Relaxed structures from a DFT study of Rh(cod)Cp adsorbed on Rh(111) precovered with 5.1 O per nm²

They can include metastable forms and reference structures, such as a clean host or a free molecule. Learned potentials proposed many of the starting structures, and made any amorphous part.

A slab (C13H17O8Rh101), relaxed in rev-vdW-DF2 with the first 50 atoms held:
139
Lattice="13.4753 0 0 -6.7377 11.67 0 0 0 27.5" pbc="T T F"
Rh 0 1.556 6
Rh 2.695 1.556 6
Rh 5.39 1.556 6
Rh 8.085 1.556 6
Rh 10.78 1.556 6
Rh -1.347 3.89 6
Rh 1.348 3.89 6
Rh 4.043 3.89 6
Rh 6.738 3.89 6
Rh 9.433 3.89 6
Rh -2.695 6.224 6
Rh 0 6.224 6
Rh 2.695 6.224 6
Rh 5.39 6.224 6
Rh 8.085 6.224 6
Rh -4.043 8.558 6
Rh -1.347 8.558 6
Rh 1.348 8.558 6
Rh 4.043 8.558 6
Rh 6.738 8.558 6
Rh -5.39 10.892 6
Rh -2.695 10.892 6
Rh 0 10.892 6
Rh 2.695 10.892 6
Rh 5.39 10.892 6
Rh 1.348 0.778 8.2
Rh 4.043 0.778 8.2
Rh 6.738 0.778 8.2
Rh 9.433 0.778 8.2
Rh 12.128 0.778 8.2
Rh 0 3.112 8.2
Rh 2.695 3.112 8.2
Rh 5.39 3.112 8.2
Rh 8.085 3.112 8.2
Rh 10.78 3.112 8.2
Rh -1.347 5.446 8.2
Rh 1.348 5.446 8.2
Rh 4.043 5.446 8.2
Rh 6.738 5.446 8.2
Rh 9.433 5.446 8.2
Rh -2.695 7.78 8.2
Rh 0 7.78 8.2
Rh 2.695 7.78 8.2
Rh 5.39 7.78 8.2
Rh 8.085 7.78 8.2
Rh -4.043 10.114 8.2
Rh -1.347 10.114 8.2
Rh 1.348 10.114 8.2
Rh 4.043 10.114 8.2
Rh 6.738 10.114 8.2
Rh -0.002 0.002 10.311
Rh 1.339 2.331 10.35
Rh -2.692 4.669 10.315
Rh 6.741 7.004 10.338
Rh -2.701 9.335 10.318
Rh 5.389 9.339 10.347
Rh -1.356 11.664 10.35
Rh 1.345 11.661 10.342
Rh 4.048 11.665 10.343
Rh 2.683 0.005 10.401
Rh 4.056 2.33 10.364
Rh 6.745 2.342 10.395
Rh 9.419 2.334 10.377
Rh 12.116 2.332 10.399
Rh 0.001 4.681 10.411
Rh 2.696 4.677 10.351
Rh 5.381 4.671 10.394
Rh 8.093 4.663 10.354
Rh -1.341 6.999 10.399
Rh 1.353 7.015 10.373
Rh 4.045 6.995 10.382
Rh 9.432 6.996 10.401
Rh -5.393 9.339 10.41
Rh 0.005 9.338 10.399
Rh 2.694 9.333 10.403
Rh 10.756 1.539 12.549
Rh 5.399 1.542 12.574
Rh -0.048 1.561 12.605
Rh 2.745 1.559 12.59
Rh 1.335 3.841 12.563
Rh -1.317 3.856 12.592
Rh 4.025 3.879 12.58
Rh 6.749 3.908 12.573
Rh 9.452 3.898 12.585
Rh -2.713 6.202 12.573
Rh 2.68 6.227 12.58
Rh 8.091 6.231 12.599
Rh -4.09 8.525 12.6
Rh -1.378 8.585 12.552
Rh 1.324 8.6 12.59
Rh 4.055 8.603 12.556
Rh 6.743 8.556 12.593
Rh -5.409 10.916 12.586
Rh -2.761 10.898 12.599
Rh -0.009 10.902 12.58
Rh 2.742 10.867 12.603
Rh 5.409 10.905 12.578
Rh 8.082 1.598 12.716
Rh 0.019 6.231 12.674
Rh 5.348 6.2 12.709
O -2.657 4.657 13.841
O -2.73 9.324 13.833
O -0.003 0.005 13.851
O 6.642 0.728 13.872
O 9.515 0.73 13.866
O 2.687 3.115 13.868
O 6.811 5.401 13.872
O 5.368 7.878 13.867
C 0.779 5.877 14.747
C 2.214 6.223 14.756
C 0.015 7.125 14.797
C 0.966 8.252 14.792
H 0.393 4.894 15.018
H -1.045 7.215 15.032
C 2.29 7.668 14.959
H 2.985 5.52 15.081
H 3.215 8.228 15.092
H 0.696 9.264 15.1
Rh 1.222 7.002 16.781
H 3.782 6.978 17.511
H -1.307 6.964 17.643
H -0.098 4.888 17.741
H 2.583 9.037 17.805
C 2.87 6.937 18.12
C -0.361 6.967 18.199
C 0.343 5.739 18.271
C 2.169 8.154 18.305
H 3.206 4.872 18.473
H -0.688 8.997 18.726
C 2.766 5.723 19.015
C -0.213 8.112 19.177
C 1.31 5.382 19.39
C 1.261 8.439 19.491
H 1.234 4.305 19.601
H 1.348 9.501 19.76
H 3.385 5.862 19.922
H -0.774 7.902 20.107
H 1.012 5.896 20.316
H 1.61 7.872 20.367

A slab (C13H17O8Rh101), relaxed in rev-vdW-DF2 with the first 50 atoms held:
139
Lattice="13.4753 0 0 -6.7377 11.67 0 0 0 27.5" pbc="T T F"
Rh 0 1.556 6
Rh 2.695 1.556 6
Rh 5.39 1.556 6
Rh 8.085 1.556 6
Rh 10.78 1.556 6
Rh -1.347 3.89 6
Rh 1.348 3.89 6
Rh 4.043 3.89 6
Rh 6.738 3.89 6
Rh 9.433 3.89 6
Rh -2.695 6.224 6
Rh 0 6.224 6
Rh 2.695 6.224 6
Rh 5.39 6.224 6
Rh 8.085 6.224 6
Rh -4.043 8.558 6
Rh -1.347 8.558 6
Rh 1.348 8.558 6
Rh 4.043 8.558 6
Rh 6.738 8.558 6
Rh -5.39 10.892 6
Rh -2.695 10.892 6
Rh 0 10.892 6
Rh 2.695 10.892 6
Rh 5.39 10.892 6
Rh 1.348 0.778 8.2
Rh 4.043 0.778 8.2
Rh 6.738 0.778 8.2
Rh 9.433 0.778 8.2
Rh 12.128 0.778 8.2
Rh 0 3.112 8.2
Rh 2.695 3.112 8.2
Rh 5.39 3.112 8.2
Rh 8.085 3.112 8.2
Rh 10.78 3.112 8.2
Rh -1.347 5.446 8.2
Rh 1.348 5.446 8.2
Rh 4.043 5.446 8.2
Rh 6.738 5.446 8.2
Rh 9.433 5.446 8.2
Rh -2.695 7.78 8.2
Rh 0 7.78 8.2
Rh 2.695 7.78 8.2
Rh 5.39 7.78 8.2
Rh 8.085 7.78 8.2
Rh -4.043 10.114 8.2
Rh -1.347 10.114 8.2
Rh 1.348 10.114 8.2
Rh 4.043 10.114 8.2
Rh 6.738 10.114 8.2
Rh -0.003 0.01 10.342
Rh 1.347 2.333 10.322
Rh 8.084 4.671 10.319
Rh 10.773 4.664 10.344
Rh -2.695 9.337 10.323
Rh 2.692 9.334 10.317
Rh 1.356 11.668 10.343
Rh 5.373 0.001 10.36
Rh 4.036 2.338 10.407
Rh 6.733 2.342 10.358
Rh 9.427 2.327 10.401
Rh 12.12 2.343 10.405
Rh 0.006 4.667 10.358
Rh 2.692 4.663 10.353
Rh 5.396 4.671 10.351
Rh -4.034 6.992 10.4
Rh -1.342 7.017 10.361
Rh 1.346 7.007 10.408
Rh 4.036 7.007 10.354
Rh 6.734 6.998 10.406
Rh -5.383 9.323 10.356
Rh 5.385 9.329 10.359
Rh 0.004 9.351 10.401
Rh -4.058 11.668 10.4
Rh 4.048 11.666 10.398
Rh 2.737 1.536 12.601
Rh 8.088 1.519 12.571
Rh -0.016 1.596 12.593
Rh 5.378 1.582 12.614
Rh 10.778 1.554 12.598
Rh -1.389 3.907 12.578
Rh 1.348 3.872 12.584
Rh 4.109 3.897 12.592
Rh 6.75 3.916 12.587
Rh 9.406 3.868 12.578
Rh -2.671 6.214 12.574
Rh 0.019 6.221 12.609
Rh 2.656 6.17 12.598
Rh 5.352 6.283 12.596
Rh 8.08 6.276 12.598
Rh -4.022 8.513 12.6
Rh 1.31 8.541 12.602
Rh 6.724 8.543 12.604
Rh -1.317 8.606 12.6
Rh 4.013 8.569 12.578
Rh -5.421 10.875 12.569
Rh -2.758 10.899 12.602
Rh -0.004 10.93 12.572
Rh 2.719 10.882 12.589
Rh 5.414 10.921 12.573
O 1.383 2.322 13.822
O 8.086 4.711 13.819
O -2.696 9.337 13.835
O 2.667 9.328 13.837
O 6.732 0.794 13.859
O -1.35 5.443 13.862
O 4.035 5.452 13.855
O 6.724 10.116 13.856
H 10.411 0.697 14.67
H 8.844 2.488 14.942
H 12.797 1.078 15.065
C 10.713 1.527 15.358
H 4.597 9.52 15.384
H 10.05 3.561 15.635
H -0.714 3.733 15.606
C 12.094 1.672 15.665
C 9.639 2.542 15.702
C -0.782 2.894 16.325
H 6.975 10.393 16.289
C 4.803 9.85 16.399
H 0.254 2.642 16.601
H 8.156 1.576 16.938
C 6.072 10.304 16.888
Rh 11.272 0.313 17.095
C 8.995 2.277 17.075
H 11.127 4.039 17.331
H 2.83 9.541 17.428
H 8.554 3.212 17.474
C 3.868 9.859 17.478
C -1.566 3.307 17.583
C 9.95 1.671 18.075
C 11.282 2.108 18.286
H -0.888 3.819 18.282
C 5.92 10.645 18.256
C 4.543 10.406 18.615
H 9.463 1.143 18.903
H 6.696 11.027 18.915
H 11.732 1.846 19.249
H 4.113 10.555 19.603

A slab (C13H17O8Rh101), relaxed in rev-vdW-DF2 with the first 50 atoms held:
139
Lattice="13.4753 0 0 -6.7377 11.67 0 0 0 27.5" pbc="T T F"
Rh 0 1.556 6
Rh 2.695 1.556 6
Rh 5.39 1.556 6
Rh 8.085 1.556 6
Rh 10.78 1.556 6
Rh -1.347 3.89 6
Rh 1.348 3.89 6
Rh 4.043 3.89 6
Rh 6.738 3.89 6
Rh 9.433 3.89 6
Rh -2.695 6.224 6
Rh 0 6.224 6
Rh 2.695 6.224 6
Rh 5.39 6.224 6
Rh 8.085 6.224 6
Rh -4.043 8.558 6
Rh -1.347 8.558 6
Rh 1.348 8.558 6
Rh 4.043 8.558 6
Rh 6.738 8.558 6
Rh -5.39 10.892 6
Rh -2.695 10.892 6
Rh 0 10.892 6
Rh 2.695 10.892 6
Rh 5.39 10.892 6
Rh 1.348 0.778 8.2
Rh 4.043 0.778 8.2
Rh 6.738 0.778 8.2
Rh 9.433 0.778 8.2
Rh 12.128 0.778 8.2
Rh 0 3.112 8.2
Rh 2.695 3.112 8.2
Rh 5.39 3.112 8.2
Rh 8.085 3.112 8.2
Rh 10.78 3.112 8.2
Rh -1.347 5.446 8.2
Rh 1.348 5.446 8.2
Rh 4.043 5.446 8.2
Rh 6.738 5.446 8.2
Rh 9.433 5.446 8.2
Rh -2.695 7.78 8.2
Rh 0 7.78 8.2
Rh 2.695 7.78 8.2
Rh 5.39 7.78 8.2
Rh 8.085 7.78 8.2
Rh -4.043 10.114 8.2
Rh -1.347 10.114 8.2
Rh 1.348 10.114 8.2
Rh 4.043 10.114 8.2
Rh 6.738 10.114 8.2
Rh 10.778 -0.001 10.317
Rh 9.442 2.33 10.34
Rh 2.69 4.663 10.336
Rh -4.042 7.005 10.313
Rh 4.039 6.997 10.35
Rh 6.744 7.002 10.349
Rh 0.008 9.353 10.344
Rh 5.39 0 10.375
Rh 8.094 0.011 10.396
Rh -1.337 2.331 10.399
Rh 1.348 2.345 10.35
Rh 4.043 2.325 10.414
Rh 6.721 2.333 10.356
Rh -0.004 4.678 10.368
Rh 5.386 4.668 10.399
Rh 8.084 4.676 10.357
Rh 10.777 4.664 10.399
Rh -1.353 7.001 10.362
Rh 1.35 6.995 10.376
Rh -2.694 9.335 10.415
Rh 2.692 9.339 10.407
Rh 5.383 9.339 10.353
Rh 8.084 9.333 10.401
Rh -4.03 11.654 10.356
Rh 6.729 11.664 10.353
Rh 2.648 1.534 12.544
Rh 8.073 1.594 12.543
Rh -1.313 8.546 12.536
Rh 0.016 1.547 12.561
Rh 10.805 1.556 12.604
Rh 9.44 3.85 12.577
Rh -1.397 3.871 12.58
Rh 4.076 3.886 12.576
Rh 6.735 3.927 12.603
Rh -2.756 6.214 12.578
Rh 2.707 6.21 12.582
Rh 5.458 6.227 12.588
Rh 8.093 6.248 12.592
Rh 4.002 8.503 12.597
Rh -4.07 8.581 12.591
Rh 1.377 8.553 12.601
Rh 6.696 8.611 12.593
Rh -5.425 10.862 12.591
Rh 0.012 10.946 12.567
Rh 2.669 10.876 12.595
Rh 5.354 10.896 12.582
Rh 5.321 1.554 12.67
Rh 1.346 3.907 12.698
Rh -0.043 6.249 12.692
Rh -2.667 10.841 12.686
O 4.004 11.661 13.835
O 1.31 0.763 13.857
O 8.077 3.13 13.861
O -0.13 4.612 13.872
O 2.83 4.698 13.857
O -4.051 7.041 13.85
O 5.38 7.783 13.854
O 0.006 7.884 13.892
C -0.402 11.132 14.691
C 4.689 1.201 14.793
C -1.748 10.522 14.77
C -2.752 11.58 14.809
C 6.119 0.914 14.859
H 6.904 1.648 15.038
H -1.929 9.476 15.013
H 4.223 2.142 15.091
H 0.485 10.621 15.081
H -3.8 11.466 15.081
Rh 5.268 0.052 16.76
H 5.904 2.539 17.459
H -2.113 9.294 17.645
H 7.608 0.865 17.718
H -3.818 10.986 17.78
C 5.652 1.669 18.079
C 6.663 0.689 18.245
C -1.858 10.211 18.191
C -2.87 11.201 18.286
H 3.752 2.522 18.483
H 0.037 9.386 18.672
C 4.478 1.881 19.008
C -0.688 10.068 19.141
C 3.789 0.56 19.404
C 0.003 11.414 19.435
H 2.733 0.759 19.637
H 1.06 11.233 19.681
H 4.794 2.447 19.905
H -1.009 9.577 20.08
H 4.233 0.146 20.321
H 6.299 0.228 20.319

A slab (C13H17O8Rh101), relaxed in rev-vdW-DF2 with the first 50 atoms held:
139
Lattice="13.4753 0 0 -6.7377 11.67 0 0 0 27.5" pbc="T T F"
Rh 0 1.556 6
Rh 2.695 1.556 6
Rh 5.39 1.556 6
Rh 8.085 1.556 6
Rh 10.78 1.556 6
Rh -1.347 3.89 6
Rh 1.348 3.89 6
Rh 4.043 3.89 6
Rh 6.738 3.89 6
Rh 9.433 3.89 6
Rh -2.695 6.224 6
Rh 0 6.224 6
Rh 2.695 6.224 6
Rh 5.39 6.224 6
Rh 8.085 6.224 6
Rh -4.043 8.558 6
Rh -1.347 8.558 6
Rh 1.348 8.558 6
Rh 4.043 8.558 6
Rh 6.738 8.558 6
Rh -5.39 10.892 6
Rh -2.695 10.892 6
Rh 0 10.892 6
Rh 2.695 10.892 6
Rh 5.39 10.892 6
Rh 1.348 0.778 8.2
Rh 4.043 0.778 8.2
Rh 6.738 0.778 8.2
Rh 9.433 0.778 8.2
Rh 12.128 0.778 8.2
Rh 0 3.112 8.2
Rh 2.695 3.112 8.2
Rh 5.39 3.112 8.2
Rh 8.085 3.112 8.2
Rh 10.78 3.112 8.2
Rh -1.347 5.446 8.2
Rh 1.348 5.446 8.2
Rh 4.043 5.446 8.2
Rh 6.738 5.446 8.2
Rh 9.433 5.446 8.2
Rh -2.695 7.78 8.2
Rh 0 7.78 8.2
Rh 2.695 7.78 8.2
Rh 5.39 7.78 8.2
Rh 8.085 7.78 8.2
Rh -4.043 10.114 8.2
Rh -1.347 10.114 8.2
Rh 1.348 10.114 8.2
Rh 4.043 10.114 8.2
Rh 6.738 10.114 8.2
Rh -0.003 0.009 10.346
Rh 1.348 2.333 10.321
Rh 8.083 4.671 10.319
Rh 10.772 4.663 10.344
Rh -2.696 9.336 10.323
Rh 2.693 9.335 10.318
Rh 1.356 11.669 10.341
Rh 5.373 0 10.361
Rh 10.788 0.004 10.405
Rh -1.352 2.344 10.398
Rh 4.036 2.336 10.408
Rh 6.732 2.342 10.359
Rh 9.425 2.329 10.4
Rh 0.008 4.666 10.354
Rh 2.693 4.662 10.352
Rh 5.397 4.67 10.353
Rh -4.035 6.992 10.401
Rh -1.341 7.017 10.357
Rh 1.349 7.006 10.404
Rh 4.037 7.006 10.354
Rh 6.735 6.998 10.408
Rh -5.384 9.323 10.359
Rh 5.386 9.331 10.361
Rh 0.004 9.352 10.399
Rh -4.059 11.666 10.402
Rh 2.734 1.534 12.603
Rh 8.086 1.52 12.569
Rh -0.017 1.593 12.586
Rh 5.378 1.578 12.616
Rh 10.776 1.56 12.598
Rh -1.386 3.904 12.571
Rh 1.349 3.867 12.585
Rh 4.109 3.894 12.592
Rh 6.751 3.915 12.592
Rh 9.401 3.869 12.585
Rh -2.67 6.214 12.567
Rh 0.023 6.22 12.601
Rh 2.658 6.165 12.596
Rh 5.354 6.279 12.597
Rh 8.08 6.264 12.601
Rh -4.023 8.51 12.602
Rh 1.303 8.534 12.597
Rh 6.725 8.54 12.609
Rh -1.317 8.604 12.597
Rh 4.021 8.563 12.578
Rh -5.424 10.87 12.576
Rh -2.759 10.896 12.604
Rh -0.002 10.931 12.57
Rh 2.722 10.882 12.584
Rh 5.414 10.924 12.585
O 1.373 2.316 13.824
O 8.089 4.697 13.841
O -2.696 9.333 13.834
O 2.667 9.3 13.816
O 6.738 0.792 13.861
O -1.34 5.444 13.851
O 4.035 5.448 13.855
O 6.715 10.111 13.864
H 10.154 2.226 14.669
H 9.288 0.009 14.927
H -0.948 2.673 15.085
C 10.715 1.547 15.361
H 9.946 5.215 15.425
H -0.091 0.164 15.635
H 4.043 11.078 15.635
C 10.048 0.227 15.697
C 12.06 1.878 15.681
H -0.965 5.222 16.239
C -0.445 0.93 16.351
C 10.29 4.977 16.428
H 0.442 1.518 16.635
H 8.308 0.628 16.912
C -1.82 4.986 16.867
C 9.334 0.254 17.06
Rh 10.808 2.874 17.101
H 5.199 10.991 17.346
H 8.373 4.568 17.524
C 9.458 4.634 17.535
H 2.496 10.894 17.456
C 12.42 0.276 17.603
C 10.015 1.147 18.07
C -1.792 4.608 18.234
H 13.225 0.025 18.311
C 11.415 1.189 18.295
C 10.322 4.35 18.641
H 9.369 1.479 18.89
H -0.909 4.519 18.861
H 11.738 1.587 19.263
H 10.006 4.056 19.639
